Relaxed point defects in InAsS4 (I-4)

Each is one defect in a periodic cell, named by the atoms that it adds and removes. Nearby atoms may have rearranged, and its site needn't be the most stable one. Unless it was free, the lattice is the bulk crystal's, which may come from another functional.

As in place of one In atom (As9In7S32, charge +2), relaxed in r2SCAN:
48
Lattice="-11.6777 0 0 0 -11.6777 0 -5.8389 -5.8389 9.2984" pbc="T T T"
In -5.843 -11.676 0.014
S -1.205 -10.191 1.086
S -7.271 -9.969 1.117
S -10.209 -7.564 1.141
S -7.198 -4.083 1.137
S -1.454 -4.143 1.149
S -4.402 -1.674 1.149
S -10.47 -1.538 1.067
S -4.466 -7.562 1.161
As -11.529 -8.78 2.314
As -5.867 -8.776 2.285
As -11.809 -2.933 2.327
As -5.801 -2.89 2.293
S -13.107 -7.533 3.093
S -10.27 -4.188 3.17
S -4.705 -10.21 3.442
S -6.978 -13.149 3.453
S -7.049 -7.363 3.457
S -4.625 -4.308 3.466
S -12.866 -13.246 3.612
S -10.479 -10.134 3.62
In -8.729 -14.478 4.6
In -2.946 -8.881 4.58
In -3.04 -14.559 4.707
In -8.637 -8.786 4.694
S -4.272 -7.02 5.653
S -7.4 -4.634 5.697
S -10.135 -12.852 5.81
S -4.358 -12.774 5.821
S -7.296 -10.499 5.881
S -13.196 -10.436 5.856
S -10.019 -7.238 6.115
S -13.361 -4.4 6.195
As -8.722 -11.697 7.011
As -14.61 -11.634 7.009
As -14.605 -5.977 6.971
As -8.767 -5.703 6.974
S -9.977 -16.054 8.145
S -7.524 -13.115 8.149
S -13.403 -13.044 8.133
S -16.042 -16.334 8.214
S -9.93 -10.308 8.159
S -15.814 -10.246 8.184
S -13.398 -7.296 8.156
S -7.385 -7.076 8.204
In -11.676 -11.674 9.297
In -5.833 -11.691 9.283
As -5.861 -5.876 9.292

As in place of one In atom (As9In7S32, charge +1, atomic moments summing to 0.7 μB), relaxed in r2SCAN:
48
Lattice="-11.6777 0 0 0 -11.6777 0 -5.8389 -5.8389 9.2984" pbc="T T T"
In -5.837 -5.845 0.031
In -5.834 -11.682 0.06
S -1.183 -10.164 0.981
S -10.451 -1.451 1.035
S -1.421 -4.073 1.09
S -7.247 -9.983 1.203
S -4.46 -7.566 1.193
S -10.245 -7.536 1.173
S -7.214 -4.114 1.179
S -4.422 -1.699 1.211
As -11.582 -8.823 2.278
As -5.823 -2.919 2.346
As -11.763 -2.835 2.254
As -5.846 -8.77 2.352
S -13.026 -7.504 3.223
S -10.358 -4.175 3.215
S -12.906 -13.181 3.513
S -7.012 -13.193 3.51
S -10.46 -10.178 3.525
S -4.655 -10.179 3.511
S -7.045 -7.37 3.511
S -4.621 -4.323 3.5
In -8.746 -14.559 4.652
In -2.952 -14.587 4.674
In -8.729 -8.771 4.684
In -2.943 -8.798 4.667
S -10.148 -12.887 5.832
S -4.305 -12.838 5.824
S -4.273 -6.987 5.811
S -7.43 -4.686 5.797
S -7.354 -10.48 5.859
S -13.193 -10.43 5.872
S -10.199 -7.126 5.85
S -13.199 -4.533 5.932
As -14.587 -11.66 7.008
As -8.748 -11.693 7.006
As -14.516 -5.876 7.004
As -8.863 -5.827 6.97
S -10.052 -16.098 8.099
S -13.378 -13.065 8.14
S -7.531 -13.097 8.141
S -13.307 -7.275 8.114
S -15.807 -10.271 8.16
S -9.956 -10.306 8.161
S -7.721 -7.24 8.226
S -15.685 -16.18 8.323
As -5.828 -5.839 9.054
In -5.839 -11.679 9.292

In in place of one S atom (As8In9S31, charge +1), loosely relaxed in r2SCAN:
48
Lattice="-11.6777 0 0 0 -11.6777 0 -5.8389 -5.8389 9.2984" pbc="T T T"
In -5.823 -5.832 0.018
In -11.645 -5.978 0.169
S -1.657 -9.794 0.823
S -1.209 -3.879 1.025
S -7.236 -9.971 1.09
S -4.431 -7.602 1.089
S -7.19 -4.077 1.162
S -4.425 -1.63 1.19
S -10.382 -7.721 1.353
S -10.363 -1.171 1.457
As -11.886 -9.056 2.334
As -5.815 -8.785 2.27
As -5.786 -2.882 2.319
As -11.656 -2.792 2.42
In -9.905 -11.072 3.349
S -12.997 -7.494 3.438
S -6.997 -7.373 3.423
S -10.388 -4.239 3.398
S -7.018 -13.2 3.532
S -4.681 -10.189 3.477
S -4.599 -4.289 3.468
S -12.913 -13.18 3.622
In -8.547 -8.873 4.619
In -3.039 -8.742 4.667
In -8.67 -2.97 4.686
In -14.634 -14.613 4.769
S -10.023 -12.715 5.626
S -10.13 -7.213 5.628
S -4.304 -12.833 5.845
S -4.415 -7.025 5.841
S -13.234 -4.683 5.826
S -7.37 -4.723 5.826
S -13.264 -10.343 5.919
S -7.148 -10.384 6.072
As -8.836 -5.973 6.863
As -14.581 -11.664 7.039
As -14.636 -5.885 6.979
As -8.658 -11.557 7.051
S -10.116 -16.232 7.899
S -13.323 -13.077 8.101
S -10.03 -10.229 8.073
S -13.448 -7.307 8.116
S -7.598 -7.306 8.076
S -15.766 -16.123 8.176
S -7.677 -13.055 8.276
S -15.832 -10.376 8.266
In -6.071 -17.32 9.072
In -11.734 -5.901 9.234

In in place of one S atom (As8In9S31, charge +3), loosely relaxed in r2SCAN:
48
Lattice="-11.6777 0 0 0 -11.6777 0 -5.8389 -5.8389 9.2984" pbc="T T T"
In -11.557 -6.083 0.004
In -5.742 -5.839 0.036
In -5.949 -11.674 0.151
S -1.117 -3.938 0.754
S -1.601 -9.916 0.919
S -4.403 -7.614 1.137
S -7.171 -4.112 1.099
S -4.397 -1.665 1.164
S -7.302 -9.903 1.278
S -10.335 -7.839 1.309
S -10.421 -1.075 1.62
As -11.649 -2.852 2.209
As -5.757 -2.938 2.275
As -11.862 -9.04 2.369
As -5.83 -8.72 2.367
S -13.18 -13.333 3.311
S -6.97 -13.191 3.405
S -12.914 -7.454 3.43
S -4.631 -4.39 3.441
S -10.493 -4.252 3.361
S -4.671 -10.153 3.536
S -6.871 -7.174 3.51
In -11.537 -11.439 3.904
In -8.716 -2.883 4.446
In -3.013 -8.676 4.609
In -3.026 -3.123 4.819
In -7.902 -8.234 5.46
S -10.146 -12.789 5.653
S -4.209 -12.828 5.731
S -7.236 -10.561 5.664
S -10.099 -7.065 5.689
S -13.115 -10.322 5.812
S -13.135 -4.726 5.813
S -4.327 -7.004 5.865
S -7.497 -4.494 5.87
As -8.707 -11.526 6.946
As -8.994 -5.669 6.932
As -14.436 -11.791 6.958
As -14.529 -5.891 7.023
S -7.612 -7.144 7.942
S -13.129 -13.15 7.981
S -9.97 -10.186 8.044
S -15.675 -16.065 8.124
S -7.67 -13.049 8.092
S -10.163 -16.054 8.158
S -15.655 -10.472 8.174
S -13.391 -7.291 8.208
In -5.909 -17.309 9.048

In in place of one S atom (As8In9S31, charge -1), relaxed in r2SCAN:
48
Lattice="-11.6777 0 0 0 -11.6777 0 -5.8389 -5.8389 9.2984" pbc="T T T"
In -5.853 -11.609 0.088
In -11.698 -6.061 0.113
S -1.477 -9.795 0.913
S -10.48 -1.77 0.933
S -4.428 -7.584 1.106
S -7.19 -4.154 1.157
S -1.447 -4.238 1.157
S -4.438 -1.666 1.206
S -7.254 -9.904 1.283
S -10.311 -7.616 1.398
As -11.756 -2.962 2.237
As -5.8 -2.944 2.316
As -5.787 -8.652 2.429
As -11.693 -9.044 2.464
In -9.356 -11.248 2.994
S -12.915 -13.208 3.405
S -7.155 -13.234 3.394
S -12.96 -7.461 3.437
S -10.505 -4.291 3.427
S -4.593 -10.134 3.491
S -4.578 -4.32 3.486
S -6.805 -7.245 3.674
In -8.863 -8.703 4.381
In -14.566 -14.597 4.669
In -8.828 -14.596 4.67
In -14.623 -8.715 4.695
S -10.207 -6.89 5.647
S -10.107 -12.744 5.745
S -4.297 -12.884 5.782
S -13.257 -10.405 5.938
S -4.318 -7.002 5.889
S -13.194 -4.601 5.879
S -7.424 -4.526 5.893
S -7.268 -10.342 6.008
As -8.892 -5.797 6.923
As -14.62 -11.706 7.025
As -8.669 -11.577 7.002
As -14.593 -5.81 7.04
S -7.658 -7.227 8.005
S -13.371 -13.112 8.115
S -10.029 -10.254 8.095
S -15.821 -16.122 8.199
S -10.047 -16.07 8.174
S -7.689 -13.11 8.207
S -15.869 -10.413 8.228
S -13.374 -7.185 8.211
In -6.051 -5.774 9.179
In -11.651 -11.704 9.266

In in place of one S atom (As8In9S31, charge -3), relaxed in r2SCAN:
48
Lattice="-11.6777 0 0 0 -11.6777 0 -5.8389 -5.8389 9.2984" pbc="T T T"
In -5.845 -11.65 0.15
In -0.116 -11.569 0.051
S -1.359 -9.668 0.907
S -4.506 -7.559 1.047
S -1.271 -4.09 0.995
S -7.282 -4.192 1.074
S -10.206 -7.359 1.156
S -4.49 -1.763 1.255
S -10.379 -1.615 1.268
S -7.187 -10.035 1.477
As -5.902 -3.049 2.295
As -11.754 -2.914 2.328
As -11.707 -8.48 2.357
As -5.692 -8.723 2.451
S -13.24 -6.971 2.905
S -7.137 -13.31 3.414
S -4.712 -4.51 3.373
S -13.163 -13.349 3.509
S -4.286 -10.053 3.451
S -10.572 -4.279 3.569
S -6.744 -7.43 3.783
In -11.169 -10.961 3.914
In -8.857 -8.969 4.2
In -14.3 -8.474 4.549
In -8.799 -14.623 4.704
In -3.11 -3.173 4.753
S -12.582 -9.659 5.734
S -9.998 -7.011 5.674
S -7.32 -10.403 5.937
S -4.23 -7.008 5.863
S -13.181 -4.688 5.918
S -10.111 -12.93 5.981
S -7.37 -4.469 6.012
S -4.537 -13.408 6.067
As -14.569 -11.845 6.459
As -8.666 -11.595 7.049
As -8.802 -5.838 6.975
As -14.549 -5.881 7.115
S -15.706 -10.344 7.708
S -13.44 -13.109 7.981
S -7.525 -7.201 8.122
S -10.03 -16.145 8.234
S -10.007 -10.277 8.153
S -15.721 -16.18 8.307
S -7.587 -13.007 8.278
S -13.352 -7.25 8.312
In -17.293 -11.637 9.03
In -11.776 -11.76 9.109

In in place of one S atom (As8In9S31, charge +2, atomic moments summing to 0.7 μB), loosely relaxed in r2SCAN:
48
Lattice="-11.6777 0 0 0 -11.6777 0 -5.8389 -5.8389 9.2984" pbc="T T T"
In -11.587 -5.955 0.007
In -5.775 -5.846 0.017
In -5.946 -11.659 0.139
S -1.497 -9.891 0.903
S -1.269 -3.986 0.874
S -4.432 -7.61 1.138
S -7.177 -4.117 1.111
S -10.254 -7.643 1.198
S -4.423 -1.657 1.189
S -7.31 -9.908 1.281
S -10.368 -1.295 1.418
As -11.694 -2.862 2.213
As -11.713 -8.915 2.278
As -5.784 -2.931 2.297
As -5.836 -8.732 2.379
S -13.137 -13.268 3.314
S -12.919 -7.39 3.311
S -7.033 -13.2 3.406
S -10.519 -4.266 3.361
S -4.664 -10.144 3.548
S -4.66 -4.348 3.504
S -6.877 -7.215 3.558
In -11.316 -11.362 3.976
In -2.935 -8.661 4.543
In -8.732 -2.938 4.473
In -14.667 -3.028 4.786
In -7.936 -8.312 5.489
S -7.334 -10.661 5.626
S -10.117 -7.115 5.718
S -4.246 -12.797 5.752
S -13.159 -10.297 5.846
S -4.274 -6.978 5.798
S -13.13 -4.654 5.812
S -7.476 -4.588 5.828
S -10.136 -13.012 5.857
As -8.972 -5.718 6.935
As -14.52 -11.677 6.968
As -8.724 -11.674 6.99
As -14.517 -5.856 6.989
S -7.608 -7.196 7.949
S -13.252 -13.074 8.021
S -9.964 -10.251 8.031
S -15.699 -16.081 8.106
S -15.75 -10.322 8.133
S -10.113 -16.08 8.169
S -7.599 -13.089 8.169
S -13.358 -7.261 8.16
In -5.888 -17.376 9.086

In in place of one S atom (As8In9S31, charge -2, atomic moments summing to 0.6 μB), loosely relaxed in r2SCAN:
48
Lattice="-11.6777 0 0 0 -11.6777 0 -5.8389 -5.8389 9.2984" pbc="T T T"
In -0.118 -11.563 0.01
In -5.845 -11.717 0.068
S -1.431 -9.737 0.928
S -4.533 -7.57 1.05
S -1.19 -3.95 0.981
S -10.217 -7.439 1.126
S -7.258 -4.169 1.067
S -4.452 -1.76 1.222
S -7.195 -10.096 1.398
S -10.364 -1.369 1.499
As -11.76 -8.519 2.298
As -5.856 -3.043 2.279
As -5.76 -8.76 2.388
As -11.718 -2.819 2.396
S -13.234 -6.975 2.867
S -4.66 -4.505 3.35
S -7.071 -13.31 3.425
S -4.383 -10.04 3.489
S -10.535 -4.245 3.548
S -13.123 -13.286 3.605
S -6.952 -7.459 3.629
In -11.096 -10.771 4.094
In -8.761 -9.06 4.451
In -14.353 -8.452 4.491
In -8.74 -2.954 4.684
In -3.109 -3.14 4.767
S -12.613 -9.586 5.742
S -10.053 -7.16 5.75
S -4.265 -7.03 5.842
S -10.065 -12.9 5.919
S -13.204 -4.715 5.882
S -7.363 -4.572 5.939
S -7.211 -10.457 5.994
S -4.547 -13.377 6.071
As -14.591 -11.834 6.468
As -8.785 -5.909 6.947
As -8.64 -11.619 7.075
As -14.583 -5.892 7.077
S -15.713 -10.339 7.728
S -13.441 -13.103 7.965
S -10.038 -16.198 8.118
S -9.997 -10.282 8.123
S -7.518 -7.243 8.132
S -15.745 -16.169 8.257
S -7.577 -12.997 8.338
S -13.413 -7.28 8.28
In -11.785 -11.752 9.1
In -17.275 -11.615 9.095

In in place of one As atom (As7In9S32, charge -4), relaxed in r2SCAN:
48
Lattice="-11.6777 0 0 0 -11.6777 0 -5.8389 -5.8389 9.2984" pbc="T T T"
In -5.718 -11.717 0.075
In -0.165 -11.682 0.052
S -7.443 -4.324 0.996
S -1.614 -10.115 1.09
S -7.176 -9.963 1.131
S -4.502 -7.548 1.1
S -10.09 -7.381 1.091
S -1.306 -4.121 1.101
S -10.33 -1.695 1.138
S -4.262 -1.547 1.221
In -11.692 -8.748 2.327
As -5.834 -8.74 2.322
As -11.651 -2.932 2.33
As -5.872 -2.94 2.319
S -4.408 -4.511 3.365
S -12.864 -13.282 3.542
S -10.293 -10.35 3.524
S -4.626 -10.065 3.538
S -7.049 -7.4 3.519
S -10.428 -4.268 3.522
S -13.034 -7.152 3.593
S -7.122 -13.003 3.74
In -8.755 -8.898 4.603
In -2.966 -3.048 4.579
In -8.754 -14.453 4.66
In -2.922 -8.586 4.65
S -4.304 -12.875 5.622
S -13.223 -10.418 5.696
S -10.127 -7.085 5.688
S -7.411 -4.604 5.761
S -10.18 -12.933 6.041
S -7.336 -10.37 6.043
S -4.352 -7.058 6.034
S -13.242 -4.543 6.041
As -14.589 -11.689 6.814
As -8.774 -5.871 6.88
As -8.746 -11.662 7.081
As -14.62 -5.817 7.123
S -10.072 -16.153 7.925
S -13.343 -13.128 7.856
S -15.869 -10.273 7.858
S -7.532 -7.28 7.972
S -7.507 -13.041 8.219
S -15.853 -16.142 8.293
S -9.978 -10.312 8.259
S -13.383 -7.211 8.261
In -17.358 -11.681 9.29
In -11.817 -11.701 9.259

In in place of one As atom (As7In9S32, charge -2), relaxed in r2SCAN:
48
Lattice="-11.6777 0 0 0 -11.6777 0 -5.8389 -5.8389 9.2984" pbc="T T T"
In -0.156 -11.67 0.041
In -11.534 -5.849 0.039
S -1.607 -10.105 1.073
S -7.21 -9.945 1.142
S -10.079 -7.395 1.09
S -1.353 -4.123 1.114
S -10.336 -1.702 1.131
S -4.45 -7.538 1.173
S -7.215 -4.145 1.168
S -4.459 -1.67 1.201
In -11.675 -8.768 2.326
As -5.831 -8.756 2.34
As -11.682 -2.92 2.308
As -5.841 -2.917 2.326
S -12.889 -13.221 3.492
S -7.09 -13.217 3.456
S -10.294 -10.376 3.535
S -4.627 -10.11 3.524
S -7.044 -7.412 3.526
S -10.477 -4.301 3.487
S -4.612 -4.302 3.468
S -13.013 -7.171 3.596
In -8.771 -8.905 4.6
In -2.916 -8.611 4.614
In -14.59 -14.594 4.675
In -8.777 -14.604 4.673
S -13.225 -10.429 5.711
S -10.135 -7.065 5.673
S -4.303 -12.872 5.798
S -7.378 -4.626 5.821
S -10.107 -12.948 5.941
S -7.293 -10.461 5.944
S -4.392 -7.026 5.921
S -13.257 -4.562 5.955
As -14.577 -11.612 6.912
As -8.781 -5.908 6.904
As -8.694 -11.693 7.038
As -14.67 -5.819 7.045
S -10.044 -16.177 7.994
S -13.328 -13.031 8.004
S -15.799 -10.211 8.016
S -7.566 -7.311 8.018
S -9.969 -10.294 8.136
S -13.403 -7.226 8.144
S -7.523 -13.052 8.247
S -15.838 -16.144 8.261
In -11.672 -11.696 9.272
In -11.689 -5.83 9.274

In in place of one As atom (As7In9S32, charge -1, atomic moments summing to 0.6 μB), relaxed in r2SCAN:
48
Lattice="-11.6777 0 0 0 -11.6777 0 -5.8389 -5.8389 9.2984" pbc="T T T"
In -0.144 -0.033 0.025
S -1.574 -10.104 1.069
S -7.22 -9.928 1.142
S -10.069 -7.306 1.138
S -1.373 -4.12 1.14
S -4.441 -7.539 1.157
S -7.227 -4.133 1.156
S -10.33 -1.711 1.151
S -4.465 -1.668 1.205
In -11.626 -8.813 2.309
As -5.82 -8.748 2.33
As -11.687 -2.922 2.326
As -5.854 -2.913 2.324
S -12.89 -13.216 3.503
S -7.1 -13.218 3.463
S -10.194 -10.373 3.5
S -4.613 -10.112 3.505
S -7.021 -7.392 3.517
S -10.492 -4.313 3.504
S -4.632 -4.3 3.47
S -12.966 -7.191 3.575
In -8.702 -8.874 4.646
In -2.912 -8.628 4.606
In -2.932 -14.59 4.66
In -8.774 -2.941 4.674
S -13.211 -10.421 5.745
S -10.135 -7.094 5.692
S -4.319 -12.861 5.789
S -7.379 -4.642 5.829
S -10.107 -12.934 5.922
S -4.378 -7.031 5.893
S -13.264 -4.606 5.893
S -7.274 -10.471 5.959
As -14.602 -11.603 6.906
As -8.787 -5.91 6.912
As -8.697 -11.695 7.041
As -14.666 -5.83 7.035
S -10.055 -16.187 8.001
S -15.822 -10.191 7.999
S -7.584 -7.318 8.035
S -13.423 -13.021 8.093
S -9.971 -10.297 8.132
S -15.866 -16.148 8.223
S -7.516 -13.064 8.239
S -13.421 -7.233 8.151
In -11.675 -11.686 9.284
In -17.416 -11.636 9.294
In -11.705 -5.838 9.287

One S vacancy (As8In8S31, charge +2), loosely relaxed in r2SCAN+rVV10:
47
Lattice="-11.4067 0 0 0 -11.4067 0 -5.7033 -5.7033 9.3296" pbc="T T T"
In -5.84 -11.326 0.145
In -5.833 -5.735 0.119
S -10.21 -7.478 0.927
S -1.345 -3.991 0.984
S -9.858 -1.751 1.021
S -7.162 -3.977 1.197
S -4.34 -1.617 1.181
S -7.316 -9.713 1.337
S -4.49 -7.442 1.299
As -12.138 -8.149 1.548
S -1.205 -10.221 1.646
As -11.312 -2.888 2.186
As -5.698 -2.845 2.352
As -5.875 -8.593 2.525
S -12.857 -7.024 3.205
S -12.438 -12.872 3.399
S -10.196 -4.328 3.369
S -6.876 -12.847 3.526
S -4.508 -4.288 3.456
S -4.666 -10.033 3.622
S -6.965 -7.13 3.726
In -2.772 -2.879 4.533
In -2.907 -8.583 4.604
In -8.598 -2.864 4.574
S -4.119 -12.523 5.678
S -12.693 -10.136 5.675
In -7.815 -8.265 5.749
S -4.229 -6.814 5.747
S -12.758 -4.546 5.734
S -10.027 -12.645 5.851
S -7.27 -4.464 5.929
S -9.959 -6.989 5.959
S -7.042 -10.562 6.104
As -14.076 -11.382 6.828
As -14.191 -5.672 6.916
As -8.753 -5.551 7.08
As -8.677 -11.611 7.172
S -15.403 -15.625 8.023
S -15.186 -9.894 7.987
S -13.028 -12.832 8.052
S -13.06 -7.065 8.133
S -7.436 -7.042 8.128
S -9.822 -15.579 8.326
S -9.729 -10.121 8.307
S -7.267 -12.958 8.357
In -5.576 -11.194 8.99
In -16.926 -5.735 9.207

One S vacancy (As8In8S31, charge -2), loosely relaxed in r2SCAN+rVV10:
47
Lattice="-11.4067 0 0 0 -11.4067 0 -5.7033 -5.7033 9.3296" pbc="T T T"
In -5.714 -11.371 0.041
In -5.66 -5.715 0.006
In -11.426 -5.903 0.184
S -1.473 -9.527 0.865
S -4.271 -7.436 1.113
S -1.362 -3.963 1.113
S -7.103 -4.048 1.188
S -4.289 -1.654 1.201
S -10.059 -1.45 1.217
S -7.122 -9.727 1.258
S -9.982 -7.45 1.395
As -5.687 -2.862 2.343
As -11.399 -2.768 2.307
As -5.661 -8.525 2.395
As -11.384 -8.87 2.462
S -4.432 -9.997 3.444
S -12.612 -7.236 3.419
S -6.868 -12.858 3.499
S -12.631 -12.808 3.484
S -4.493 -4.27 3.499
S -10.233 -4.191 3.474
S -6.712 -7.201 3.675
In -8.739 -8.95 4.184
In -2.867 -8.509 4.648
In -14.24 -14.261 4.697
In -8.579 -14.209 4.719
S -9.87 -6.854 5.563
S -4.25 -12.56 5.829
S -9.933 -12.449 5.795
S -4.275 -6.821 5.828
S -12.819 -4.518 5.855
S -7.154 -4.417 5.917
S -7.04 -10.151 5.976
S -12.883 -10.119 5.969
As -8.635 -5.74 6.869
As -8.458 -11.326 7.009
As -14.236 -5.702 7.016
As -14.267 -11.403 7.051
S -7.41 -7.135 8.033
S -9.811 -15.728 8.111
S -13.042 -12.827 8.141
S -15.403 -15.711 8.191
S -9.752 -9.968 8.156
S -13.05 -7.117 8.172
S -7.495 -12.841 8.27
S -15.495 -10.111 8.281
In -5.877 -17.034 9.222

One S vacancy (As8In8S31, charge +1, atomic moments summing to 0.7 μB), loosely relaxed in r2SCAN+rVV10:
47
Lattice="-11.4067 0 0 0 -11.4067 0 -5.7033 -5.7033 9.3296" pbc="T T T"
In -11.285 -0.034 0.036
In -5.81 -11.328 0.201
S -10.311 -7.546 0.982
S -1.391 -4.111 1.001
S -9.935 -1.858 1.041
S -7.077 -4.014 1.115
S -4.369 -7.377 1.238
S -4.285 -1.61 1.221
S -7.246 -9.632 1.334
As -12.319 -8.177 1.61
S -12.517 -10.336 1.885
As -11.365 -3.021 2.211
As -5.662 -2.882 2.323
As -5.789 -8.481 2.476
S -12.474 -13.017 3.446
S -10.171 -4.425 3.366
S -6.876 -12.892 3.463
S -12.606 -7.157 3.523
S -4.502 -4.327 3.459
S -4.607 -9.93 3.584
S -6.862 -6.968 3.631
In -8.642 -2.861 4.533
In -14.219 -2.943 4.617
In -2.888 -8.526 4.703
In -7.823 -8.101 5.602
S -4.168 -12.574 5.711
S -10.048 -12.54 5.662
S -7.1 -10.397 5.723
S -12.759 -10.185 5.74
S -9.963 -6.868 5.91
S -4.264 -6.821 5.877
S -12.801 -4.537 5.891
S -7.277 -4.405 5.936
As -8.623 -11.473 6.9
As -14.138 -11.424 6.874
As -14.23 -5.687 7.051
As -8.735 -5.509 7.102
S -7.365 -12.852 8.02
S -15.296 -9.965 8.012
S -13.033 -12.849 8.083
S -9.711 -10.028 8.095
S -7.417 -7.027 8.081
S -15.419 -15.65 8.186
S -13.064 -7.086 8.24
S -9.794 -15.567 8.386
In -5.618 -11.362 9.039
In -11.407 -11.416 9.291

One S vacancy (As8In8S31, charge -1, atomic moments summing to 0.6 μB), relaxed in r2SCAN+rVV10:
47
Lattice="-11.4067 0 0 0 -11.4067 0 -5.7033 -5.7033 9.3296" pbc="T T T"
In -5.728 -11.393 0.037
In -11.413 -5.846 0.167
S -1.392 -9.582 1.011
S -4.262 -7.436 1.105
S -1.383 -3.965 1.122
S -7.135 -9.725 1.248
S -7.108 -4.043 1.175
S -4.295 -1.657 1.204
S -10.041 -1.503 1.218
S -9.946 -7.404 1.358
As -5.692 -2.87 2.342
As -11.412 -2.78 2.317
As -5.657 -8.544 2.358
As -11.253 -8.831 2.495
S -6.863 -12.868 3.515
S -12.628 -12.808 3.489
S -4.463 -9.982 3.472
S -12.521 -7.257 3.473
S -4.498 -4.278 3.493
S -10.24 -4.207 3.466
S -6.741 -7.147 3.587
In -8.686 -8.65 4.34
In -14.251 -14.258 4.689
In -8.582 -14.23 4.699
In -14.236 -8.528 4.65
S -9.986 -6.858 5.659
S -4.259 -12.559 5.827
S -9.982 -12.516 5.813
S -7.165 -10.162 5.805
S -4.256 -6.85 5.822
S -12.824 -4.509 5.856
S -7.171 -4.494 5.87
S -12.87 -10.154 5.961
As -8.614 -5.759 6.918
As -14.276 -11.406 7.047
As -8.537 -11.344 6.973
As -14.243 -5.7 7.003
S -9.762 -15.746 8.14
S -9.754 -9.967 8.15
S -7.398 -7.162 8.06
S -15.428 -15.712 8.163
S -13.072 -12.831 8.163
S -7.442 -12.799 8.187
S -15.516 -10.071 8.222
S -13.065 -7.118 8.163
In -11.383 -11.421 9.328
In -5.834 -5.659 9.254

One As vacancy (As7In8S32, charge -5), relaxed in r2SCAN+rVV10:
47
Lattice="-11.4067 0 0 0 -11.4067 0 -5.7033 -5.7033 9.3296" pbc="T T T"
In -11.542 -10.814 0.82
In -11.299 -6.255 0.852
S -7.042 -9.897 1.199
S -2.015 -9.165 1.237
S -9.406 -7.911 1.227
S -4.428 -7.28 1.181
S -1.311 -4.073 1.162
S -7.105 -4.032 1.164
S -4.274 -1.684 1.182
S -10.049 -1.516 1.197
As -5.683 -2.871 2.339
As -11.367 -2.83 2.303
As -5.725 -8.585 2.365
S -10.807 -10.52 3.431
S -12.054 -6.514 3.446
S -10.046 -4.171 3.426
S -12.671 -12.957 3.51
S -6.86 -12.855 3.494
S -4.439 -9.912 3.486
S -6.992 -7.241 3.497
S -4.509 -4.3 3.492
In -9.151 -8.662 3.85
In -13.707 -8.423 3.827
In -14.328 -14.283 4.836
In -8.455 -14.266 4.833
S -10.601 -6.902 4.85
S -12.214 -10.113 4.872
S -7.599 -9.909 5.419
S -3.84 -7.2 5.407
S -4.339 -12.579 5.888
S -7.031 -4.477 5.991
S -9.831 -12.682 6.065
S -12.998 -4.449 6.137
As -8.291 -11.313 6.989
As -14.391 -11.132 6.986
As -8.428 -5.961 6.988
As -14.511 -5.867 7.029
S -9.826 -15.85 7.906
S -13.008 -12.674 7.883
S -13.013 -7.253 8.018
S -9.726 -9.932 8.069
S -15.801 -10.43 8.555
S -7.074 -6.683 8.594
S -15.53 -15.028 9.129
In -11.416 -11.336 9.147
S -7.326 -13.42 9.155
In -11.402 -5.804 9.166

One In vacancy (As8In7S32, charge -3), relaxed in r2SCAN+rVV10:
47
Lattice="-11.4067 0 0 0 -11.4067 0 -5.7033 -5.7033 9.3296" pbc="T T T"
In -11.416 -5.708 0.076
S -1.308 -9.651 0.966
S -10.131 -1.653 1.008
S -7.093 -9.699 1.108
S -4.272 -7.335 1.203
S -7.132 -4.048 1.169
S -4.313 -1.671 1.178
S -9.968 -7.287 1.277
S -1.432 -4.091 1.255
As -11.451 -8.627 2.232
As -11.353 -2.758 2.234
As -5.676 -8.577 2.328
As -5.733 -2.837 2.338
S -12.635 -12.816 3.442
S -10.176 -10.01 3.403
S -6.964 -12.858 3.47
S -4.461 -9.975 3.469
S -6.846 -7.189 3.519
S -4.568 -4.242 3.515
S -12.454 -7.193 3.611
S -10.34 -4.232 3.561
In -8.648 -8.541 4.641
In -14.183 -2.885 4.646
In -14.246 -8.486 4.671
In -8.582 -2.949 4.681
S -9.912 -6.737 5.716
S -12.873 -4.64 5.74
S -4.27 -12.668 5.841
S -9.932 -12.554 5.802
S -12.896 -10.275 5.81
S -7.166 -10.175 5.846
S -4.287 -6.916 5.882
S -7.105 -4.466 5.915
As -14.289 -11.448 6.989
As -8.542 -11.391 7
As -8.452 -5.77 7.095
As -14.313 -5.669 7.087
S -12.976 -7.163 8.033
S -9.782 -15.69 8.075
S -13.067 -12.852 8.137
S -9.782 -9.976 8.117
S -7.406 -12.815 8.199
S -15.443 -10.02 8.156
S -7.37 -7.031 8.307
S -15.36 -15.837 8.359
In -11.404 -5.711 9.242
In -11.415 -11.416 9.319

One In vacancy (As8In7S32, charge -2, atomic moments summing to 0.6 μB), relaxed in r2SCAN+rVV10:
47
Lattice="-11.4067 0 0 0 -11.4067 0 -5.7033 -5.7033 9.3296" pbc="T T T"
In -11.415 -5.697 0.046
In -5.71 -5.712 0.002
S -1.278 -9.647 0.947
S -10.158 -1.681 0.936
S -7.11 -9.695 1.105
S -4.272 -7.341 1.209
S -1.466 -4.097 1.23
S -7.141 -4.045 1.167
S -4.305 -1.675 1.174
S -9.946 -7.277 1.255
As -11.404 -8.593 2.231
As -11.393 -2.783 2.206
As -5.678 -8.583 2.323
As -5.736 -2.842 2.326
S -12.62 -12.833 3.434
S -10.196 -9.985 3.424
S -6.967 -12.862 3.461
S -4.454 -9.984 3.454
S -12.509 -7.178 3.533
S -6.851 -7.189 3.512
S -10.321 -4.213 3.506
S -4.563 -4.245 3.503
In -14.198 -2.889 4.638
In -14.253 -8.508 4.677
In -8.608 -8.55 4.655
In -8.585 -2.923 4.684
S -4.266 -12.669 5.841
S -9.943 -12.553 5.806
S -12.868 -10.254 5.816
S -9.911 -6.828 5.834
S -12.877 -4.644 5.775
S -7.138 -10.164 5.88
S -4.299 -6.908 5.877
S -7.12 -4.489 5.901
As -14.27 -11.446 6.975
As -8.54 -11.391 6.996
As -14.306 -5.714 7.084
As -8.478 -5.724 7.114
S -9.813 -15.673 8.086
S -13.054 -12.846 8.126
S -9.772 -9.992 8.127
S -12.994 -7.182 8.062
S -7.402 -12.816 8.195
S -15.419 -10.025 8.162
S -15.336 -15.836 8.372
S -7.357 -6.936 8.399
In -11.417 -5.717 9.273
